Relaxed structures: amorphous In40Zn39Sn21 oxide

A learned potential made each cell by melting and quenching, and DFT then relaxed it at 0 K.

A cell of the glass, with its volume free (In16O58Sn9Zn16), relaxed in r2SCAN+rVV10:
99
Lattice="10.7423 0 0 0 10.7423 0 0 0 10.7423" pbc="T T T"
O 5.279 3.176 0.026
In 7.548 0.009 0.096
O 0.617 8.752 0.34
Zn 8.474 4.79 0.365
O 5.357 6.051 0.568
O 8.402 6.872 0.794
O 6.368 8.863 0.851
In 4.635 10.066 0.899
O 1.195 3.557 1.075
O 8.968 9.492 1.111
O 3.628 1.227 1.282
Sn 2.167 7.859 1.349
O 9.503 1.473 1.418
O 6.695 1.213 1.749
In 0.107 10.481 1.718
Sn 5.178 2.573 1.945
O 3.784 4.252 1.942
O 9.3 4.426 2.063
O 0.976 6.496 2.244
Zn 2.023 4.922 2.327
Sn 7.705 8.249 2.295
Sn 10.631 2.884 2.445
O 3.734 7.297 2.467
O 1.93 9.581 2.45
Sn 5.06 5.71 2.604
O 1.178 1.365 2.759
O 6.331 4.047 2.848
O 4.567 10.179 3.017
Zn 10.097 6.024 3.074
Sn 2.913 0.535 3.226
In 8.126 0.896 3.33
O 6.361 7.072 3.369
Zn 8.06 4.009 3.649
O 9.053 7.557 3.591
Zn 4.798 8.397 3.606
O 7.179 9.745 3.551
O 9.941 10.514 3.715
O 4.164 2.147 3.769
O 1.159 3.935 3.907
O 9.413 2.499 4.069
Zn 3.078 3.717 4.49
O 4.072 5.405 4.454
O 9.27 5.14 4.675
Zn 9.79 8.938 4.774
O 2.183 0.104 5.091
O 6.952 1.382 5.116
Zn 0.088 0.719 5.181
In 8.051 6.632 5.493
In 6.332 10.032 5.45
O 0.612 8.219 5.61
O 4.607 8.45 5.553
In 10.635 3.763 5.674
Zn 5.293 2.238 5.784
In 2.515 8.933 5.919
O 8.097 8.691 5.961
In 4.548 6.39 6.243
O 3.493 3.066 6.32
O 6.461 5.65 6.316
O 4.561 0.422 6.391
O 0.898 1.99 6.429
O 9.444 0.245 6.533
Sn 2.694 1.228 6.888
O 9.003 3.406 6.953
In 7.967 1.662 7.133
O 0.885 4.918 7.152
O 9.205 6.602 7.225
O 2.645 7.228 7.247
In 0.484 7.014 7.333
O 6.852 10.435 7.473
O 6.185 2.72 7.64
Zn 2.681 4.291 7.693
Sn 8.731 9.565 7.733
O 2.548 10.012 7.772
Zn 6.248 4.637 7.995
O 4.359 5.379 8.188
In 9.306 4.874 8.348
In 4.84 10.114 8.256
O 10.54 8.882 8.529
O 5.267 8.086 8.638
O 3.439 1.46 8.793
O 8.644 0.681 9.183
Zn 5.276 2.107 9.221
In 3.49 7.208 9.181
O 7.454 5.296 9.424
O 8.052 8.575 9.365
Zn 1.4 9.873 9.4
O 10.59 6.309 9.533
O 2.48 3.928 9.579
O 5.616 0.255 9.994
O 9.825 3.718 10.001
Zn 9.925 1.817 10.125
In 6.59 7.189 10.09
Sn 9.724 7.942 10.331
O 0.831 0.712 10.414
Zn 0.911 4.89 10.356
O 3.198 8.987 10.549
In 2.36 2.113 10.57
Zn 4.065 4.731 10.574
O 2.469 6.323 10.72

A cell of the glass, with its volume free (In16O56Sn8Zn16), relaxed in r2SCAN+rVV10:
96
Lattice="10.7666 0 0 0 10.7666 0 0 0 10.7666" pbc="T T T"
Sn 1.708 1.285 0.04
O 8.636 7.296 0.019
O 0.586 5.988 0.259
O 8.159 10.159 0.311
O 6.875 4.967 0.456
Zn 9.668 8.975 0.67
O 10.711 0.508 0.826
O 7.006 1.744 0.949
In 0.365 4.143 1.024
Zn 3.453 3.531 1.147
Zn 1.435 7.546 1.079
O 2.732 10.679 1.223
O 9.424 2.966 1.404
Sn 7.144 6.907 1.371
O 1.654 2.579 1.723
O 5.112 6.509 1.851
In 7.463 3.652 1.983
In 7.177 10.606 2.127
O 10.369 8.112 2.27
O 4.834 3.623 2.465
O 2.582 8.215 2.458
O 7.293 8.48 2.642
In 10.708 1.541 2.655
O 0.567 5.031 2.922
O 8.059 5.833 2.879
O 5.368 0.058 3.019
Zn 10.044 6.39 3.07
Sn 2.705 10.159 3.127
O 8.855 0.356 3.288
Zn 5.098 1.95 3.429
Zn 4.064 7.458 3.356
Zn 9.859 9.411 3.568
O 7.128 2.643 3.696
O 0.774 10.521 3.699
O 3.206 1.12 4.105
O 10.211 2.607 4.354
In 4.587 4.525 4.375
In 7.439 7.309 4.426
O 4.972 6.482 4.739
O 3.632 9.161 4.657
Sn 8.438 1.72 4.863
In 0.636 4.31 4.876
O 2.634 4.003 5.023
In 5.253 10.464 5.116
O 10.207 6.112 5.234
O 9.086 8.602 5.183
O 4.989 2.74 5.343
Zn 0.599 0.087 5.581
O 6.424 8.772 5.593
O 7.002 0.583 5.785
Sn 3.095 2.184 5.92
O 7.251 6.004 6.039
O 9.532 0.421 6.176
Zn 10.61 7.716 6.249
O 1.287 1.53 6.544
O 8.292 2.947 6.498
In 8.945 4.979 6.611
Zn 3.105 9.462 6.592
O 1.176 9.216 6.732
Sn 8.114 9.647 6.722
O 4.038 0.433 6.782
In 5.6 7.074 6.846
O 0.104 4.048 7
Zn 6.941 1.748 7.506
O 3.914 8.001 7.514
In 10.178 2.186 7.619
O 3.247 3.06 7.746
O 9.718 8.498 7.891
O 6.996 8.334 7.98
O 1.165 6.215 8.175
O 7.697 0.108 8.281
Zn 4.024 1.428 8.588
O 8.668 5.554 8.604
Zn 2.587 7.311 8.603
Sn 0.461 9.77 8.598
In 1.917 4.273 8.678
O 5.681 5.821 8.841
O 5.837 2.487 8.877
O 10.299 0.653 8.986
O 8.665 2.802 9.145
Zn 7.417 6.942 9.192
In 7.058 4.124 9.287
O 2.174 10.675 9.287
In 10.261 6.709 9.438
In 6.681 9.654 9.596
O 0.825 2.982 9.909
O 4.96 10.664 9.881
O 0.418 8.558 10.198
O 3.15 7.732 10.404
O 3.555 2.118 10.524
O 3.264 4.887 10.481
Zn 3.482 9.622 10.523
In 8.978 1.384 10.586
Sn 4.613 6.337 10.629
O 6.058 7.856 10.624
Zn 5.42 1.645 10.716

A cell of the glass, with its volume free (In16O58Sn9Zn16), relaxed in r2SCAN+rVV10:
99
Lattice="10.7942 0 0 0 10.7942 0 0 0 10.7942" pbc="T T T"
O 0.532 4.454 0.079
In 1.947 0.147 0.376
O 6.434 5.744 0.401
O 4.212 10.631 0.415
O 3.384 5.772 0.641
O 2.118 8.754 0.586
Zn 8.752 10.669 0.878
In 5.564 1.431 1.025
O 9.555 6.461 1.099
O 10.776 10.497 1.154
Zn 1.646 5.33 1.377
In 0.021 8.345 1.438
O 7.577 1.245 1.549
Zn 9.798 4.192 1.462
In 7.601 7.167 1.497
In 3.839 7.836 1.5
Zn 5.018 5.033 1.56
Zn 2.772 2.686 1.817
O 8.714 8.942 1.75
O 5.87 8.284 1.893
O 4.647 3.234 2.177
O 2.116 0.887 2.427
O 1.398 6.954 2.37
O 10.246 2.557 2.541
Zn 0.16 0.722 2.773
O 1.963 4.066 2.954
O 4.387 6.323 3.001
O 5.241 0.867 3.073
O 7.202 3.797 3.303
In 8.305 1.986 3.414
O 10.156 5.043 3.359
O 7.538 6.615 3.518
Zn 8.819 9.323 3.671
O 10.718 8.83 3.759
In 3.344 0.172 3.966
In 5.775 7.672 3.999
O 4.069 8.998 3.97
O 9.477 0.372 4.103
Sn 5.359 2.875 4.06
Sn 0.387 3.43 4.194
In 0.478 6.905 4.23
In 3.142 5.315 4.325
Sn 8.357 5.062 4.449
Zn 6.158 10.771 4.476
O 3.629 2.099 4.734
O 7.253 9.204 4.718
O 4.951 4.605 5.012
O 6.789 1.829 5.069
Zn 0.373 10.192 5.072
O 0.786 1.723 5.227
O 9.324 3.262 5.175
O 9.683 6.422 5.439
O 2.245 6.904 5.415
O 1.651 4.3 5.629
O 2.25 10.156 5.621
In 3.545 8.534 6.096
Zn 2.534 2.547 6.204
O 5.52 7.7 6.202
O 7.47 5.308 6.27
O 5.421 10.529 6.348
In 9.776 1.61 6.539
Zn 5.656 4.776 6.801
Sn 6.929 9.243 6.77
O 10.694 10.415 6.948
O 8.096 0.261 7.1
In 6.377 1.541 7.25
Zn 1.5 5.48 7.169
Sn 8.875 6.355 7.238
O 4.88 3.023 7.303
O 8.7 8.369 7.39
Zn 1.851 0.026 7.509
O 2.445 1.75 7.913
O 10.529 5.558 8.002
O 2.406 6.888 8.13
O 3.295 9.455 8.112
O 10.445 2.333 8.384
O 7.51 2.969 8.388
O 5.548 5.479 8.624
Sn 9.784 9.784 8.628
O 2.665 4.194 8.715
O 6.497 9.002 8.77
O 5.249 0.904 9.019
Sn 3.918 2.536 9.026
O 8.042 6.104 9.087
In 1.782 8.396 9.328
O 0.979 10.357 9.302
Zn 1.076 3.13 9.386
In 3.667 5.87 9.423
Zn 6.313 7.17 9.438
Sn 4.776 9.802 9.436
Zn 8.921 2.147 9.536
O 10.451 8.074 9.685
O 8.745 0.18 9.79
Sn 6.927 4.313 9.768
In 10.007 5.856 9.987
O 4.488 7.874 10.119
O 5.328 3.166 10.438
O 2.53 2.167 10.673
O 8.652 3.78 10.71

A cell of the glass, with its volume free (In18O59Sn8Zn16), relaxed in r2SCAN+rVV10:
101
Lattice="10.8821 0 0 0 10.8821 0 0 0 10.8821" pbc="T T T"
Zn 3.303 3.029 0.052
O 1.459 9.12 0.134
Sn 0.772 0.227 0.224
O 9.654 4.604 0.504
Sn 5.182 5.942 0.481
O 10.239 1.678 0.566
O 7.89 9.932 0.728
O 6.945 1.522 0.881
O 1.498 3.577 0.863
O 9.355 7.425 0.909
O 6.671 7.159 0.983
In 3.628 9.438 1.015
O 1.14 6.521 1.269
O 6.47 4.391 1.396
Sn 0.141 8.239 1.572
In 8.159 5.766 1.719
O 2.216 0.319 1.833
O 10.572 10.229 1.757
In 8.777 0.627 1.922
O 4.171 2.68 1.864
Zn 5.448 1.246 2.118
In 0.375 4.756 2.211
O 4.134 5.645 2.202
Zn 2.369 2.205 2.303
In 7.193 8.716 2.305
O 5.357 9.972 2.256
O 2.803 8.527 2.724
Zn 5.17 4.047 3.066
O 9.459 4.992 3.197
O 1.079 3.052 3.445
O 8.928 1.958 3.493
O 8.189 10.085 3.549
Sn 3.358 6.841 3.61
O 7.686 6.97 3.597
O 0.156 8.42 3.603
In 1.575 10.141 3.563
O 1.651 5.688 3.856
O 5.692 1.455 4.078
Zn 4.963 10.533 4.089
O 6.677 3.963 4.317
Zn 10.529 2.004 4.448
O 4.974 6.615 4.648
O 3.803 3.813 4.743
Sn 8.207 5.168 4.796
O 3.109 10.854 4.816
O 0.334 0.206 4.909
In 7.589 1.966 5.098
Sn 1.899 3.982 5.064
Zn 6.575 7.772 5.08
In 0.528 7.088 5.172
In 9.46 9.869 5.221
O 2.551 7.7 5.489
O 5.404 9.305 5.48
O 9.849 5.936 5.796
In 4.75 2.35 5.925
O 0.616 2.756 6.012
O 8.635 3.592 6.141
Zn 5.304 5.573 6.186
O 7.194 6.181 6.269
O 7.909 8.782 6.303
In 3.433 9.43 6.333
O 8.873 0.638 6.402
Zn 1.554 0.992 6.426
O 1.419 5.247 6.549
O 10.611 8.522 6.513
O 6.314 1.285 6.712
O 5.561 3.933 7.122
In 6.58 10.184 7.113
O 3.181 1.875 7.166
Zn 2.692 6.473 7.176
In 10.46 4.255 7.302
In 8.841 7.184 7.277
O 1.989 10.37 7.636
Zn 7.441 4.126 7.781
O 4.46 6.436 7.83
O 4.656 9.73 8.051
In 8.997 1.093 8.442
O 8.926 5.345 8.365
In 0.568 9.04 8.417
O 10.516 2.557 8.585
Zn 4.645 4.504 8.701
O 2.097 7.617 8.656
In 3.615 0.758 8.887
Zn 4.228 8.066 8.926
O 7.56 10.437 8.978
O 9.735 7.87 9.1
O 7.824 2.702 9.159
O 0.608 5.037 9.396
O 10.391 10.55 9.506
O 4.815 2.54 9.739
O 6.259 5.04 9.805
Zn 9.758 6.087 10.013
O 2.005 1.5 10.12
Zn 8.832 9.232 10.111
O 3.617 4.939 10.342
In 2.068 6.317 10.308
Sn 0.022 3.291 10.383
Sn 6.573 3.147 10.61
O 4.516 10.705 10.553
Zn 6.424 10.775 10.57
O 4.016 7.583 10.796

A cell of the glass, with its volume free (In16O58Sn9Zn16), relaxed in r2SCAN+rVV10:
99
Lattice="10.756 0 0 0 10.756 0 0 0 10.756" pbc="T T T"
In 9.829 1.921 0.001
O 2.272 6.25 0.296
Zn 4.083 2.862 0.359
O 1.104 2.696 0.539
O 5.741 7.756 0.543
O 8.325 3.261 0.579
In 1.994 8.589 0.691
O 2.858 10.574 0.696
O 10.267 5.398 0.781
In 9.497 9.4 0.786
In 4.239 6.528 1.219
Zn 4.917 9.658 1.155
O 10.571 0.402 1.327
In 6.952 1.661 1.324
In 1.332 4.629 1.296
O 7.195 5.497 1.406
Zn 7.209 7.385 1.824
In 1.79 1.106 1.909
Zn 8.934 4.63 1.901
O 0.258 8.181 1.882
O 3.461 2.39 2.102
O 3.627 8.385 2.067
O 7.922 9.088 2.099
O 5.586 0.325 2.356
O 6.182 3.125 2.857
O 8.262 1.284 2.968
O 4.347 5.523 2.961
Zn 10.045 0.695 3.307
O 1.472 4.843 3.306
Zn 6.151 5.01 3.442
In 7.173 10.33 3.543
O 1.679 10.031 3.582
O 0.775 1.898 3.678
Sn 4.634 2.117 3.746
O 9.165 4.085 3.718
O 7.154 6.696 3.76
Sn 0.478 8.325 3.849
Zn 3.443 9.116 3.847
O 9.744 9.698 4.184
Sn 3.023 5.574 4.433
O 2.282 7.539 4.51
In 7.794 2.63 4.641
O 3.717 0.647 4.795
In 0.366 3.753 4.773
O 6.174 1.31 4.894
O 3.682 3.556 4.875
O 10.314 6.868 4.855
In 8.586 5.698 5.112
In 1.73 0.697 5.23
Zn 6.301 7.735 5.152
O 4.751 8.872 5.255
O 6.805 4.339 5.426
O 7.273 9.584 5.479
O 9.145 1.336 5.642
O 4.517 6.227 5.727
O 1.753 5.181 5.986
Sn 9.139 10.054 6.11
O 9.818 4.367 6.321
In 5.407 10.654 6.279
O 1.241 2.374 6.407
O 0.439 10.4 6.431
O 7.285 6.671 6.542
Zn 0.391 6.635 6.657
In 2.867 3.611 6.884
In 3.571 7.956 6.866
Sn 5.83 5.308 7.045
O 9.669 8.364 7.142
Zn 10.16 1.708 7.237
O 1.615 7.911 7.488
O 3.766 10.091 7.472
O 4.803 3.718 7.667
O 6.513 0.862 7.82
O 6.513 8.729 8.11
O 9.188 10.687 8.135
Zn 10.587 4.388 8.155
Sn 0.433 9.407 8.218
O 4.513 6.545 8.273
In 8.223 7.283 8.346
O 10.096 6.188 8.499
Zn 5.397 2.147 8.609
O 1.902 4.244 8.697
O 7.101 5.313 8.801
O 10.38 2.605 8.889
O 1.437 0.213 9.031
Sn 7.32 10.281 9.163
Zn 1.608 2.306 9.318
Zn 3.207 5.535 9.341
O 3.555 1.871 9.422
Zn 5.258 8.029 9.438
Sn 3.44 10.564 9.432
O 3.334 8.558 9.774
O 8.3 8.578 10.023
O 0.288 8.603 10.09
O 5.439 10.435 10.144
Zn 10.693 6.683 10.25
O 5.962 2.598 10.458
Sn 6.693 4.48 10.544
O 8.199 0.504 10.731
O 4.619 4.808 10.721

A cell of the glass, with its volume free (In16O58Sn9Zn16), relaxed in r2SCAN+rVV10:
99
Lattice="10.7902 0 0 0 10.7902 0 0 0 10.7902" pbc="T T T"
O 9.928 3.696 0.222
O 0.641 9.425 0.24
O 8.724 0.795 0.341
O 8.587 6.287 0.306
O 4.383 2.054 0.665
O 2.215 4.71 0.76
In 2.31 2.693 0.948
O 5.807 4.711 0.935
Zn 5.068 6.52 0.896
O 3.213 7.064 0.885
Sn 7.551 8.075 0.982
Sn 4.81 0.033 1.074
Zn 2.383 8.816 1.084
O 6.701 9.913 1.24
Zn 10.099 10.453 1.183
O 1.019 1.114 1.312
In 8.055 4.34 1.293
In 10.36 6.738 1.623
O 9.299 8.546 1.935
In 7.598 0.876 2.228
O 6.339 7.185 2.331
O 3.531 9.875 2.339
In 5.276 3.122 2.376
O 5.577 1.011 2.698
In 2.81 5.435 2.736
O 7.468 2.925 2.762
O 9.137 5.378 2.768
O 3.103 3.141 2.892
O 0.883 6.113 3.02
O 9.389 0.282 3.156
In 0.751 0.891 3.376
O 1.021 9.529 3.445
O 4.901 5.024 3.52
Zn 10.723 4.546 3.715
O 3.445 7.389 3.671
Zn 9.909 9.227 3.837
O 10.675 2.68 3.997
Sn 5.425 6.991 4.125
Sn 2.959 9.493 4.177
Zn 8.698 6.354 4.322
O 5.586 8.934 4.57
O 2.389 0.701 4.763
O 2.188 4.788 4.916
In 8.996 1.876 4.968
In 2.896 2.781 4.997
O 9.049 8.079 4.996
O 6.986 6.034 5.178
Zn 2.613 6.789 5.438
O 7.361 0.545 5.51
O 4.915 2.566 5.498
In 5.625 4.454 5.51
O 9.818 5.009 5.537
O 10.322 0.546 5.933
O 7.512 3.194 6.032
O 4.467 6.162 5.962
O 2.982 8.777 5.976
Sn 6.505 9.545 6.162
O 0.983 6.929 6.525
Zn 1.355 0.721 6.606
In 0.85 4.832 6.576
Zn 9.971 7.823 6.648
O 1.581 2.758 6.689
Sn 6.348 1.714 6.903
In 8.316 4.923 6.968
O 5.242 0.037 7.074
O 8.021 9.066 7.33
Zn 1.699 8.613 7.467
Zn 9.434 10.674 7.532
O 5.604 8.273 7.727
Zn 4.448 6.636 7.819
O 10.665 9.172 7.96
O 2.326 10.555 8.017
O 6.683 5.652 8.121
O 9.138 6.645 8.134
O 5.383 2.869 8.212
O 7.967 1.084 8.307
O 9.491 3.759 8.256
Zn 1.191 2.883 8.59
In 4.191 9.641 8.639
O 1.212 4.88 8.728
Sn 7.339 7.581 8.66
O 2.932 7.7 8.753
O 10.704 1.321 8.996
O 4.106 5.34 9.245
Zn 4.405 1.829 9.471
In 5.888 4.361 9.624
In 10.032 5.3 9.631
O 2.494 2.079 9.709
Sn 9.077 2.304 9.7
Zn 10.363 8.446 9.693
O 5.524 0.166 9.836
In 1.485 0.213 9.923
Zn 7.424 10.64 9.877
Sn 2.414 6.08 10.024
O 8.399 8.856 9.978
O 7.392 3.154 10.37
O 6.171 7.508 10.351
O 0.48 6.816 10.473
O 3.332 10.036 10.603
